Relaxed structures from a DFT study of Al at the Σ9 (114)[1-10] symmetric tilt grain boundary in fcc Rh

They can include metastable forms and reference structures, such as a clean host or a free molecule. Learned potentials proposed many of the starting structures, and made any amorphous part.

A periodic cell (Rh216), relaxed in r2SCAN with the first 32 atoms held:
216
Lattice="10.7498 0 0 5.3749 11.4019 0 0 0 24.5042" pbc="T T T"
Rh 3.359 2.843 0.064
Rh 6.047 2.843 0.064
Rh 8.734 2.843 0.064
Rh 11.422 2.843 0.064
Rh 6.047 10.683 0.658
Rh 8.734 10.683 0.658
Rh 11.422 10.683 0.658
Rh 14.109 10.683 0.658
Rh 3.359 6.33 1.08
Rh 6.047 6.33 1.08
Rh 8.734 6.33 1.08
Rh 11.422 6.33 1.08
Rh 2.016 1.375 1.727
Rh 4.703 1.375 1.727
Rh 7.39 1.375 1.727
Rh 10.078 1.375 1.727
Rh 3.359 7.076 22.777
Rh 6.047 7.076 22.777
Rh 8.734 7.076 22.777
Rh 11.422 7.076 22.777
Rh 2.016 0.629 23.424
Rh 4.703 0.629 23.424
Rh 7.39 0.629 23.424
Rh 10.078 0.629 23.424
Rh 4.703 4.982 23.847
Rh 7.39 4.982 23.847
Rh 10.078 4.982 23.847
Rh 12.766 4.982 23.847
Rh 4.703 8.544 24.44
Rh 7.39 8.544 24.44
Rh 10.078 8.544 24.44
Rh 12.766 8.544 24.44
Rh 2.014 4.122 2.226
Rh 4.702 4.122 2.226
Rh 7.389 4.122 2.226
Rh 10.077 4.122 2.226
Rh 6.046 8.624 2.24
Rh 8.733 8.625 2.24
Rh 11.421 8.625 2.24
Rh 14.108 8.625 2.24
Rh 6.047 11.062 3.198
Rh 8.735 11.063 3.198
Rh 11.422 11.063 3.198
Rh 14.109 11.063 3.198
Rh 4.703 6.622 3.374
Rh 7.391 6.622 3.374
Rh 10.078 6.622 3.374
Rh 12.765 6.622 3.374
Rh 3.359 2.269 3.844
Rh 6.047 2.269 3.844
Rh 8.734 2.269 3.844
Rh 11.422 2.268 3.844
Rh 4.703 9.166 4.443
Rh 7.39 9.166 4.443
Rh 10.078 9.167 4.443
Rh 12.765 9.167 4.443
Rh 3.359 4.727 4.653
Rh 6.046 4.727 4.653
Rh 8.734 4.727 4.653
Rh 11.421 4.727 4.653
Rh 2.016 0.381 5.327
Rh 4.704 0.381 5.327
Rh 7.391 0.381 5.327
Rh 10.078 0.381 5.327
Rh 6.047 7.226 5.627
Rh 8.735 7.226 5.627
Rh 11.422 7.227 5.627
Rh 14.109 7.226 5.627
Rh 2.016 2.853 6.128
Rh 4.703 2.853 6.128
Rh 7.391 2.853 6.128
Rh 10.078 2.853 6.128
Rh 6.047 9.88 6.625
Rh 8.734 9.881 6.626
Rh 11.422 9.881 6.625
Rh 14.109 9.881 6.626
Rh 4.703 5.325 6.927
Rh 7.39 5.325 6.927
Rh 10.078 5.325 6.927
Rh 12.765 5.325 6.927
Rh 0.673 0.979 7.6
Rh 3.36 0.98 7.6
Rh 6.048 0.979 7.6
Rh 8.735 0.98 7.6
Rh 4.704 7.94 7.81
Rh 7.391 7.94 7.81
Rh 10.078 7.94 7.81
Rh 12.766 7.94 7.81
Rh 3.36 3.438 8.412
Rh 6.047 3.438 8.412
Rh 8.735 3.438 8.412
Rh 11.422 3.438 8.412
Rh 7.391 10.485 8.877
Rh 10.078 10.485 8.877
Rh 12.765 10.485 8.877
Rh 15.453 10.485 8.877
Rh 3.36 6.044 9.057
Rh 6.047 6.044 9.057
Rh 8.734 6.044 9.057
Rh 11.422 6.044 9.057
Rh 2.017 1.583 10.024
Rh 4.705 1.583 10.024
Rh 7.392 1.583 10.024
Rh 10.079 1.583 10.024
Rh 6.048 8.484 10.013
Rh 8.735 8.484 10.013
Rh 11.423 8.483 10.012
Rh 14.11 8.483 10.013
Rh 4.704 4.33 10.532
Rh 7.391 4.33 10.532
Rh 10.079 4.331 10.532
Rh 12.766 4.331 10.532
Rh 6.047 10.782 11.169
Rh 8.735 10.781 11.17
Rh 11.422 10.78 11.171
Rh 14.109 10.781 11.17
Rh 3.36 6.425 11.598
Rh 6.047 6.425 11.598
Rh 8.734 6.425 11.598
Rh 11.422 6.425 11.598
Rh 3.359 2.853 12.187
Rh 6.047 2.853 12.188
Rh 8.734 2.853 12.187
Rh 11.421 2.853 12.188
Rh 4.703 8.563 12.315
Rh 7.39 8.563 12.315
Rh 10.077 8.563 12.314
Rh 12.765 8.563 12.314
Rh 2.015 0.716 12.914
Rh 4.703 0.717 12.914
Rh 7.39 0.717 12.914
Rh 10.078 0.716 12.914
Rh 4.703 5.071 13.331
Rh 7.391 5.071 13.331
Rh 10.078 5.071 13.331
Rh 12.766 5.071 13.331
Rh 6.046 10.026 13.981
Rh 8.734 10.026 13.98
Rh 11.421 10.026 13.98
Rh 14.108 10.026 13.98
Rh 2.016 2.777 14.492
Rh 4.703 2.777 14.492
Rh 7.391 2.777 14.492
Rh 10.078 2.777 14.492
Rh 6.048 7.28 14.473
Rh 8.736 7.28 14.475
Rh 11.423 7.28 14.473
Rh 14.11 7.28 14.475
Rh 2.016 0.339 15.452
Rh 4.703 0.339 15.452
Rh 7.391 0.339 15.452
Rh 10.078 0.339 15.452
Rh 3.36 4.781 15.625
Rh 6.047 4.781 15.625
Rh 8.735 4.781 15.625
Rh 11.422 4.781 15.625
Rh 4.704 9.134 16.097
Rh 7.392 9.134 16.097
Rh 10.079 9.134 16.097
Rh 12.766 9.134 16.097
Rh 3.36 2.237 16.696
Rh 6.047 2.237 16.696
Rh 8.734 2.237 16.696
Rh 11.422 2.237 16.696
Rh 4.702 6.676 16.902
Rh 7.39 6.676 16.902
Rh 10.077 6.676 16.903
Rh 12.765 6.676 16.903
Rh 6.046 11.023 17.581
Rh 8.734 11.023 17.581
Rh 11.421 11.023 17.581
Rh 14.109 11.023 17.581
Rh 2.016 4.178 17.878
Rh 4.703 4.178 17.878
Rh 7.391 4.178 17.878
Rh 10.078 4.178 17.878
Rh 6.047 8.551 18.379
Rh 8.734 8.551 18.379
Rh 11.422 8.551 18.379
Rh 14.109 8.551 18.379
Rh 2.015 1.522 18.879
Rh 4.702 1.522 18.879
Rh 7.39 1.522 18.879
Rh 10.078 1.522 18.879
Rh 3.36 6.079 19.177
Rh 6.047 6.079 19.177
Rh 8.735 6.079 19.177
Rh 11.422 6.079 19.177
Rh 7.391 10.425 19.854
Rh 10.079 10.426 19.854
Rh 12.766 10.426 19.854
Rh 15.454 10.425 19.855
Rh 3.359 3.464 20.06
Rh 6.047 3.464 20.06
Rh 8.734 3.464 20.06
Rh 11.421 3.464 20.06
Rh 4.702 7.968 20.66
Rh 7.389 7.968 20.66
Rh 10.077 7.968 20.66
Rh 12.764 7.968 20.66
Rh 0.672 0.919 21.131
Rh 3.359 0.919 21.131
Rh 6.046 0.92 21.131
Rh 8.734 0.919 21.131
Rh 4.703 5.361 21.307
Rh 7.39 5.361 21.307
Rh 10.078 5.361 21.307
Rh 12.765 5.361 21.307
Rh 2.015 2.923 22.264
Rh 4.703 2.923 22.265
Rh 7.39 2.923 22.265
Rh 10.078 2.923 22.265
Rh 6.046 9.822 22.282
Rh 8.733 9.822 22.281
Rh 11.421 9.822 22.282
Rh 14.108 9.822 22.281

A slab (AlRh215, net moment 3.6 μB), relaxed in r2SCAN with the first 32 atoms held:
216
Lattice="10.7498 0 0 5.3749 11.4019 0 0 0 37.09" pbc="T T F"
Rh 3.36 7.096 17.914
Rh 6.048 7.096 17.914
Rh 8.735 7.096 17.914
Rh 11.423 7.096 17.914
Rh 2.017 0.627 18.522
Rh 4.704 0.627 18.522
Rh 7.391 0.627 18.522
Rh 10.079 0.627 18.522
Rh 4.704 5.004 19.015
Rh 7.391 5.004 19.015
Rh 10.079 5.004 19.015
Rh 12.767 5.004 19.015
Rh 4.704 8.548 19.587
Rh 7.391 8.548 19.587
Rh 10.079 8.548 19.587
Rh 12.767 8.548 19.587
Rh 3.36 2.859 19.709
Rh 6.048 2.859 19.709
Rh 8.735 2.859 19.709
Rh 11.423 2.859 19.709
Rh 6.048 10.693 20.263
Rh 8.735 10.693 20.263
Rh 11.423 10.693 20.263
Rh 14.11 10.693 20.263
Rh 3.36 6.315 20.772
Rh 6.048 6.315 20.772
Rh 8.735 6.315 20.772
Rh 11.423 6.315 20.772
Rh 2.017 1.376 21.355
Rh 4.704 1.376 21.355
Rh 7.391 1.376 21.355
Rh 10.079 1.376 21.355
Rh 3.316 6.041 6.513
Rh 6.036 5.972 6.49
Rh 8.749 5.973 6.49
Rh 11.468 6.039 6.513
Rh 3.353 3.221 7.391
Rh 6.048 3.24 7.39
Rh 8.735 3.24 7.39
Rh 11.431 3.22 7.391
Rh 4.71 7.887 7.696
Rh 7.392 7.891 7.69
Rh 10.074 7.887 7.696
Al 12.766 7.955 7.705
Rh 2.017 0.871 7.954
Rh 4.708 0.882 7.96
Rh 7.392 0.881 7.968
Rh 10.076 0.882 7.96
Rh 4.702 5.323 8.568
Rh 7.392 5.333 8.569
Rh 10.083 5.323 8.568
Rh 12.767 5.32 8.576
Rh 6.042 9.923 8.888
Rh 8.743 9.923 8.889
Rh 11.426 9.94 8.891
Rh 14.109 9.94 8.893
Rh 2.017 2.839 9.576
Rh 4.707 2.858 9.576
Rh 7.392 2.857 9.577
Rh 10.077 2.858 9.576
Rh 6.041 7.318 9.9
Rh 8.743 7.317 9.9
Rh 11.436 7.314 9.878
Rh 14.098 7.314 9.879
Rh 2.017 0.319 10.418
Rh 4.703 0.313 10.422
Rh 7.392 0.315 10.423
Rh 10.082 0.314 10.422
Rh 3.361 4.778 10.808
Rh 6.047 4.783 10.809
Rh 8.737 4.783 10.809
Rh 11.423 4.778 10.808
Rh 4.703 9.207 11.212
Rh 7.393 9.212 11.204
Rh 10.081 9.206 11.212
Rh 12.767 9.21 11.208
Rh 3.365 2.218 11.754
Rh 6.048 2.226 11.757
Rh 8.736 2.226 11.758
Rh 11.419 2.219 11.754
Rh 4.712 6.687 12.137
Rh 7.392 6.691 12.118
Rh 10.072 6.687 12.138
Rh 12.767 6.693 12.111
Rh 6.05 11.078 12.636
Rh 8.733 11.078 12.636
Rh 11.422 11.077 12.633
Rh 14.111 11.077 12.633
Rh 4.703 4.144 13.04
Rh 7.392 4.15 13.036
Rh 10.082 4.144 13.04
Rh 2.017 4.153 13.034
Rh 6.05 8.595 13.503
Rh 8.734 8.595 13.503
Rh 11.423 8.589 13.5
Rh 14.111 8.589 13.5
Rh 2.017 1.559 13.974
Rh 4.705 1.555 13.979
Rh 7.392 1.557 13.975
Rh 10.078 1.555 13.979
Rh 6.045 6.082 14.347
Rh 8.737 6.082 14.347
Rh 3.358 6.081 14.353
Rh 11.424 6.081 14.353
Rh 7.392 10.46 14.946
Rh 10.08 10.459 14.945
Rh 12.767 10.459 14.943
Rh 15.455 10.459 14.946
Rh 3.36 3.475 15.216
Rh 6.048 3.476 15.217
Rh 8.736 3.476 15.217
Rh 11.424 3.475 15.216
Rh 4.703 7.989 15.784
Rh 7.391 7.989 15.783
Rh 10.08 7.989 15.784
Rh 12.766 7.989 15.783
Rh 0.673 0.944 16.235
Rh 3.361 0.944 16.235
Rh 6.048 0.943 16.234
Rh 8.735 0.943 16.234
Rh 4.702 5.368 16.478
Rh 7.391 5.372 16.471
Rh 10.08 5.368 16.478
Rh 12.766 5.366 16.479
Rh 2.017 2.934 17.415
Rh 4.705 2.935 17.415
Rh 7.392 2.936 17.413
Rh 10.079 2.935 17.415
Rh 6.047 9.837 17.384
Rh 8.735 9.836 17.385
Rh 11.422 9.837 17.383
Rh 14.109 9.837 17.382
Rh 2.016 4.139 21.917
Rh 4.703 4.139 21.919
Rh 7.391 4.139 21.917
Rh 10.078 4.139 21.918
Rh 6.048 8.628 21.876
Rh 8.735 8.628 21.875
Rh 11.422 8.628 21.876
Rh 14.11 8.629 21.876
Rh 6.047 11.062 22.809
Rh 8.735 11.061 22.809
Rh 11.422 11.061 22.809
Rh 14.109 11.061 22.809
Rh 4.704 6.648 23.067
Rh 7.391 6.648 23.067
Rh 10.079 6.648 23.067
Rh 12.766 6.648 23.067
Rh 3.36 2.279 23.474
Rh 6.047 2.279 23.474
Rh 8.735 2.279 23.473
Rh 11.422 2.279 23.473
Rh 4.704 9.17 24.077
Rh 7.391 9.17 24.077
Rh 10.079 9.169 24.077
Rh 12.766 9.169 24.077
Rh 3.361 4.753 24.35
Rh 6.048 4.753 24.35
Rh 8.735 4.753 24.35
Rh 11.423 4.753 24.35
Rh 2.016 0.363 24.935
Rh 4.704 0.363 24.935
Rh 7.391 0.363 24.935
Rh 10.079 0.363 24.935
Rh 6.047 7.27 25.341
Rh 8.735 7.27 25.341
Rh 11.422 7.27 25.341
Rh 14.11 7.27 25.341
Rh 2.016 2.875 25.753
Rh 4.704 2.875 25.753
Rh 7.391 2.875 25.753
Rh 10.079 2.875 25.753
Rh 6.047 9.843 26.273
Rh 8.735 9.843 26.273
Rh 11.422 9.843 26.273
Rh 14.11 9.843 26.273
Rh 4.704 5.375 26.63
Rh 7.391 5.375 26.63
Rh 10.078 5.375 26.63
Rh 12.766 5.375 26.63
Rh 0.673 0.959 27.148
Rh 3.36 0.959 27.148
Rh 6.048 0.959 27.148
Rh 8.735 0.959 27.148
Rh 4.703 7.888 27.569
Rh 7.39 7.888 27.569
Rh 10.078 7.888 27.569
Rh 12.765 7.888 27.569
Rh 3.36 3.464 27.984
Rh 6.047 3.464 27.984
Rh 8.735 3.464 27.984
Rh 11.422 3.464 27.984
Rh 7.392 10.46 28.474
Rh 10.079 10.46 28.474
Rh 12.767 10.46 28.474
Rh 15.454 10.46 28.474
Rh 3.36 6.038 28.925
Rh 6.048 6.038 28.925
Rh 8.735 6.038 28.925
Rh 11.423 6.038 28.925
Rh 2.017 1.624 29.427
Rh 4.705 1.624 29.427
Rh 7.392 1.624 29.427
Rh 10.079 1.624 29.427
Rh 6.048 8.569 29.725
Rh 8.736 8.569 29.725
Rh 11.423 8.569 29.725
Rh 14.11 8.569 29.725
Rh 2.017 4.142 30.102
Rh 4.704 4.142 30.102
Rh 7.391 4.142 30.102
Rh 10.079 4.142 30.102
Rh 6.048 11.108 30.59
Rh 8.735 11.108 30.59
Rh 11.423 11.108 30.59
Rh 14.11 11.108 30.59

A slab (AlRh215, net moment 4.3 μB), relaxed in r2SCAN with the first 32 atoms held:
216
Lattice="10.7498 0 0 5.3749 11.4019 0 0 0 37.09" pbc="T T F"
Rh 3.36 7.096 17.914
Rh 6.048 7.096 17.914
Rh 8.735 7.096 17.914
Rh 11.423 7.096 17.914
Rh 2.017 0.627 18.522
Rh 4.704 0.627 18.522
Rh 7.391 0.627 18.522
Rh 10.079 0.627 18.522
Rh 4.704 5.004 19.015
Rh 7.391 5.004 19.015
Rh 10.079 5.004 19.015
Rh 12.767 5.004 19.015
Rh 4.704 8.548 19.587
Rh 7.391 8.548 19.587
Rh 10.079 8.548 19.587
Rh 12.767 8.548 19.587
Rh 3.36 2.859 19.709
Rh 6.048 2.859 19.709
Rh 8.735 2.859 19.709
Rh 11.423 2.859 19.709
Rh 6.048 10.693 20.263
Rh 8.735 10.693 20.263
Rh 11.423 10.693 20.263
Rh 14.11 10.693 20.263
Rh 3.36 6.315 20.772
Rh 6.048 6.315 20.772
Rh 8.735 6.315 20.772
Rh 11.423 6.315 20.772
Rh 2.017 1.376 21.355
Rh 4.704 1.376 21.355
Rh 7.391 1.376 21.355
Rh 10.079 1.376 21.355
Rh 3.36 5.965 6.505
Rh 6.047 5.962 6.503
Rh 8.738 5.963 6.503
Rh 11.424 5.965 6.505
Rh 3.354 3.213 7.394
Rh 6.036 3.225 7.381
Rh 8.748 3.225 7.381
Rh 11.43 3.215 7.394
Rh 4.703 7.896 7.701
Rh 7.391 7.894 7.7
Rh 10.08 7.896 7.702
Rh 12.766 7.899 7.698
Al 2.017 0.833 7.947
Rh 4.729 0.867 7.936
Rh 7.393 0.884 7.947
Rh 10.057 0.866 7.937
Rh 4.7 5.318 8.576
Rh 7.392 5.323 8.574
Rh 10.085 5.318 8.576
Rh 12.767 5.298 8.576
Rh 11.414 9.934 8.884
Rh 14.12 9.934 8.884
Rh 6.049 9.962 8.868
Rh 8.736 9.963 8.867
Rh 2.017 2.836 9.588
Rh 4.705 2.842 9.571
Rh 10.079 2.841 9.571
Rh 7.392 2.855 9.572
Rh 6.05 7.317 9.896
Rh 8.735 7.317 9.896
Rh 11.423 7.32 9.892
Rh 14.112 7.32 9.892
Rh 2.017 0.342 10.439
Rh 4.705 0.315 10.417
Rh 7.392 0.312 10.421
Rh 10.078 0.315 10.418
Rh 3.365 4.79 10.814
Rh 6.048 4.772 10.805
Rh 8.736 4.772 10.806
Rh 11.419 4.79 10.814
Rh 4.709 9.211 11.215
Rh 7.392 9.222 11.194
Rh 10.076 9.211 11.215
Rh 12.767 9.212 11.212
Rh 3.354 2.221 11.755
Rh 6.047 2.226 11.753
Rh 8.737 2.226 11.754
Rh 11.43 2.221 11.755
Rh 4.705 6.686 12.116
Rh 7.392 6.685 12.115
Rh 10.079 6.686 12.116
Rh 12.767 6.694 12.116
Rh 11.424 11.081 12.63
Rh 14.109 11.081 12.63
Rh 6.041 11.067 12.654
Rh 8.743 11.067 12.654
Rh 4.705 4.149 13.042
Rh 10.079 4.149 13.042
Rh 2.017 4.15 13.041
Rh 7.392 4.15 13.041
Rh 6.048 8.585 13.498
Rh 8.736 8.585 13.498
Rh 11.424 8.591 13.502
Rh 14.11 8.591 13.501
Rh 2.017 1.556 13.978
Rh 4.707 1.56 13.977
Rh 7.392 1.56 13.975
Rh 10.076 1.56 13.977
Rh 3.36 6.08 14.351
Rh 6.048 6.081 14.352
Rh 8.734 6.081 14.352
Rh 11.422 6.08 14.351
Rh 7.392 10.457 14.948
Rh 10.079 10.459 14.938
Rh 12.767 10.459 14.941
Rh 15.455 10.459 14.939
Rh 3.362 3.476 15.217
Rh 6.049 3.476 15.219
Rh 8.735 3.476 15.219
Rh 11.422 3.477 15.216
Rh 4.704 7.987 15.781
Rh 7.391 7.985 15.779
Rh 10.079 7.987 15.781
Rh 12.766 7.987 15.781
Rh 0.673 0.943 16.235
Rh 3.361 0.943 16.235
Rh 6.048 0.943 16.234
Rh 8.735 0.943 16.234
Rh 4.704 5.369 16.479
Rh 7.391 5.367 16.479
Rh 10.079 5.369 16.479
Rh 12.766 5.368 16.479
Rh 2.017 2.935 17.414
Rh 4.704 2.934 17.415
Rh 7.392 2.933 17.416
Rh 10.08 2.935 17.415
Rh 6.047 9.835 17.383
Rh 8.734 9.836 17.383
Rh 11.421 9.839 17.377
Rh 14.11 9.839 17.376
Rh 2.016 4.139 21.919
Rh 4.703 4.139 21.918
Rh 7.391 4.139 21.917
Rh 10.078 4.139 21.918
Rh 6.048 8.628 21.876
Rh 8.735 8.628 21.875
Rh 11.423 8.628 21.875
Rh 14.11 8.628 21.876
Rh 6.047 11.062 22.809
Rh 8.735 11.061 22.809
Rh 11.422 11.062 22.809
Rh 14.109 11.062 22.809
Rh 4.704 6.648 23.067
Rh 7.391 6.648 23.067
Rh 10.079 6.648 23.067
Rh 12.766 6.648 23.067
Rh 3.36 2.279 23.474
Rh 6.047 2.279 23.474
Rh 8.735 2.279 23.473
Rh 11.422 2.279 23.473
Rh 4.704 9.17 24.076
Rh 7.391 9.169 24.076
Rh 10.079 9.169 24.076
Rh 12.766 9.169 24.077
Rh 3.361 4.753 24.35
Rh 6.048 4.753 24.35
Rh 8.735 4.753 24.35
Rh 11.423 4.753 24.35
Rh 2.016 0.363 24.934
Rh 4.704 0.363 24.934
Rh 7.391 0.363 24.935
Rh 10.079 0.363 24.934
Rh 6.048 7.27 25.34
Rh 8.735 7.27 25.34
Rh 11.422 7.27 25.34
Rh 14.11 7.27 25.34
Rh 2.016 2.875 25.753
Rh 4.704 2.875 25.753
Rh 7.391 2.875 25.753
Rh 10.079 2.875 25.753
Rh 6.047 9.843 26.273
Rh 8.735 9.843 26.273
Rh 11.422 9.843 26.273
Rh 14.11 9.843 26.273
Rh 4.704 5.375 26.63
Rh 7.391 5.375 26.63
Rh 10.078 5.375 26.63
Rh 12.766 5.375 26.63
Rh 0.673 0.959 27.148
Rh 3.36 0.959 27.148
Rh 6.048 0.959 27.148
Rh 8.735 0.959 27.148
Rh 4.703 7.888 27.569
Rh 7.39 7.888 27.569
Rh 10.078 7.888 27.569
Rh 12.765 7.888 27.569
Rh 3.36 3.464 27.984
Rh 6.047 3.464 27.984
Rh 8.735 3.464 27.984
Rh 11.422 3.464 27.984
Rh 7.392 10.46 28.474
Rh 10.079 10.46 28.474
Rh 12.767 10.46 28.474
Rh 15.454 10.46 28.474
Rh 3.36 6.038 28.925
Rh 6.048 6.038 28.925
Rh 8.735 6.038 28.925
Rh 11.422 6.038 28.925
Rh 2.017 1.624 29.427
Rh 4.705 1.624 29.427
Rh 7.392 1.624 29.427
Rh 10.079 1.624 29.427
Rh 6.048 8.569 29.725
Rh 8.736 8.569 29.725
Rh 11.423 8.569 29.725
Rh 14.11 8.569 29.725
Rh 2.016 4.142 30.102
Rh 4.704 4.142 30.102
Rh 7.391 4.142 30.102
Rh 10.079 4.142 30.102
Rh 6.048 11.108 30.589
Rh 8.735 11.108 30.589
Rh 11.423 11.108 30.589
Rh 14.11 11.108 30.589

A slab (AlRh215, net moment 2.9 μB), relaxed in r2SCAN with the first 32 atoms held:
216
Lattice="10.7498 0 0 5.3749 11.4019 0 0 0 37.09" pbc="T T F"
Rh 3.36 7.096 17.914
Rh 6.048 7.096 17.914
Rh 8.735 7.096 17.914
Rh 11.423 7.096 17.914
Rh 2.017 0.627 18.522
Rh 4.704 0.627 18.522
Rh 7.391 0.627 18.522
Rh 10.079 0.627 18.522
Rh 4.704 5.004 19.015
Rh 7.391 5.004 19.015
Rh 10.079 5.004 19.015
Rh 12.767 5.004 19.015
Rh 4.704 8.548 19.587
Rh 7.391 8.548 19.587
Rh 10.079 8.548 19.587
Rh 12.767 8.548 19.587
Rh 3.36 2.859 19.709
Rh 6.048 2.859 19.709
Rh 8.735 2.859 19.709
Rh 11.423 2.859 19.709
Rh 6.048 10.693 20.263
Rh 8.735 10.693 20.263
Rh 11.423 10.693 20.263
Rh 14.11 10.693 20.263
Rh 3.36 6.315 20.772
Rh 6.048 6.315 20.772
Rh 8.735 6.315 20.772
Rh 11.423 6.315 20.772
Rh 2.017 1.376 21.355
Rh 4.704 1.376 21.355
Rh 7.391 1.376 21.355
Rh 10.079 1.376 21.355
Rh 3.394 5.873 6.546
Rh 6.014 5.873 6.547
Rh 8.725 5.922 6.5
Rh 11.433 5.924 6.499
Rh 3.366 3.233 7.368
Rh 6.045 3.232 7.367
Rh 8.744 3.242 7.382
Rh 11.415 3.241 7.382
Rh 4.704 7.855 7.71
Rh 7.385 7.869 7.701
Rh 10.079 7.87 7.697
Rh 12.772 7.869 7.701
Rh 4.705 0.892 7.945
Rh 2.02 0.896 7.961
Rh 7.389 0.895 7.961
Rh 10.079 0.891 7.956
Al 4.704 5.303 8.592
Rh 7.397 5.338 8.595
Rh 10.08 5.325 8.58
Rh 12.761 5.338 8.595
Rh 6.05 9.92 8.884
Rh 8.734 9.906 8.893
Rh 11.425 9.905 8.894
Rh 14.109 9.92 8.884
Rh 2.023 2.864 9.577
Rh 4.705 2.859 9.551
Rh 7.387 2.864 9.576
Rh 10.08 2.858 9.578
Rh 6.043 7.32 9.894
Rh 8.736 7.316 9.906
Rh 11.423 7.316 9.906
Rh 14.116 7.32 9.894
Rh 2.017 0.31 10.412
Rh 4.705 0.289 10.409
Rh 7.393 0.31 10.412
Rh 10.079 0.306 10.413
Rh 3.364 4.784 10.797
Rh 6.045 4.783 10.797
Rh 8.737 4.775 10.82
Rh 11.422 4.775 10.82
Rh 4.705 9.213 11.211
Rh 7.399 9.218 11.231
Rh 10.08 9.213 11.218
Rh 12.762 9.218 11.231
Rh 3.368 2.225 11.744
Rh 6.042 2.224 11.744
Rh 8.732 2.222 11.752
Rh 11.426 2.222 11.752
Rh 4.705 6.689 12.115
Rh 7.39 6.692 12.119
Rh 10.079 6.693 12.119
Rh 12.769 6.692 12.119
Rh 6.047 11.083 12.634
Rh 8.732 11.08 12.631
Rh 11.426 11.079 12.632
Rh 14.112 11.083 12.634
Rh 2.016 4.147 13.044
Rh 4.705 4.147 13.036
Rh 7.394 4.147 13.044
Rh 10.079 4.145 13.045
Rh 6.048 8.592 13.5
Rh 8.738 8.592 13.509
Rh 11.422 8.591 13.509
Rh 14.111 8.592 13.501
Rh 2.019 1.556 13.975
Rh 4.704 1.558 13.967
Rh 7.389 1.556 13.975
Rh 10.079 1.558 13.975
Rh 3.361 6.079 14.349
Rh 6.047 6.079 14.349
Rh 8.736 6.083 14.352
Rh 11.421 6.082 14.352
Rh 7.392 10.46 14.946
Rh 10.08 10.462 14.944
Rh 12.768 10.459 14.947
Rh 15.455 10.46 14.943
Rh 3.361 3.475 15.219
Rh 6.047 3.475 15.219
Rh 8.731 3.478 15.213
Rh 11.428 3.478 15.213
Rh 4.704 7.989 15.782
Rh 7.391 7.988 15.783
Rh 10.079 7.99 15.786
Rh 12.767 7.988 15.783
Rh 0.674 0.944 16.234
Rh 3.362 0.944 16.232
Rh 6.047 0.944 16.233
Rh 8.735 0.944 16.234
Rh 4.704 5.369 16.478
Rh 7.391 5.369 16.479
Rh 10.079 5.369 16.479
Rh 12.767 5.369 16.479
Rh 2.015 2.935 17.415
Rh 4.704 2.935 17.416
Rh 7.393 2.935 17.415
Rh 10.079 2.934 17.409
Rh 6.047 9.837 17.381
Rh 8.734 9.838 17.384
Rh 11.422 9.839 17.383
Rh 14.11 9.837 17.381
Rh 2.016 4.139 21.918
Rh 4.703 4.139 21.918
Rh 7.391 4.139 21.917
Rh 10.078 4.139 21.918
Rh 6.048 8.629 21.876
Rh 8.735 8.629 21.876
Rh 11.423 8.629 21.876
Rh 14.11 8.629 21.876
Rh 6.047 11.062 22.809
Rh 8.735 11.062 22.809
Rh 11.422 11.062 22.809
Rh 14.109 11.062 22.809
Rh 4.704 6.648 23.067
Rh 7.391 6.648 23.067
Rh 10.079 6.648 23.067
Rh 12.766 6.648 23.067
Rh 3.36 2.279 23.474
Rh 6.048 2.279 23.473
Rh 8.735 2.279 23.473
Rh 11.422 2.279 23.474
Rh 4.704 9.17 24.077
Rh 7.391 9.17 24.077
Rh 10.079 9.17 24.077
Rh 12.766 9.17 24.077
Rh 6.048 4.753 24.35
Rh 3.361 4.753 24.35
Rh 8.735 4.753 24.35
Rh 11.423 4.753 24.35
Rh 2.016 0.363 24.935
Rh 4.704 0.363 24.935
Rh 7.391 0.363 24.935
Rh 10.079 0.363 24.935
Rh 6.048 7.27 25.341
Rh 8.735 7.27 25.341
Rh 11.422 7.27 25.341
Rh 14.11 7.27 25.341
Rh 2.016 2.875 25.753
Rh 4.704 2.875 25.753
Rh 7.391 2.875 25.753
Rh 10.079 2.875 25.753
Rh 6.047 9.843 26.273
Rh 8.735 9.843 26.273
Rh 11.422 9.843 26.273
Rh 14.11 9.843 26.273
Rh 4.704 5.375 26.63
Rh 7.391 5.375 26.63
Rh 10.078 5.375 26.63
Rh 12.766 5.375 26.63
Rh 0.673 0.959 27.148
Rh 3.36 0.959 27.148
Rh 6.048 0.959 27.148
Rh 8.735 0.959 27.148
Rh 4.703 7.888 27.569
Rh 7.39 7.888 27.569
Rh 10.078 7.888 27.569
Rh 12.765 7.888 27.569
Rh 3.36 3.464 27.984
Rh 6.047 3.464 27.984
Rh 8.735 3.464 27.984
Rh 11.422 3.464 27.984
Rh 7.392 10.46 28.474
Rh 10.079 10.46 28.474
Rh 12.767 10.46 28.474
Rh 15.454 10.46 28.474
Rh 3.36 6.038 28.925
Rh 6.048 6.038 28.925
Rh 8.735 6.038 28.925
Rh 11.423 6.038 28.925
Rh 2.017 1.624 29.427
Rh 4.705 1.624 29.427
Rh 7.392 1.624 29.427
Rh 10.079 1.624 29.427
Rh 6.048 8.569 29.725
Rh 8.736 8.569 29.725
Rh 11.423 8.569 29.725
Rh 14.11 8.569 29.725
Rh 2.017 4.142 30.102
Rh 4.704 4.142 30.102
Rh 7.391 4.142 30.102
Rh 10.079 4.142 30.102
Rh 6.048 11.108 30.59
Rh 8.735 11.108 30.59
Rh 11.423 11.108 30.59
Rh 14.11 11.108 30.59
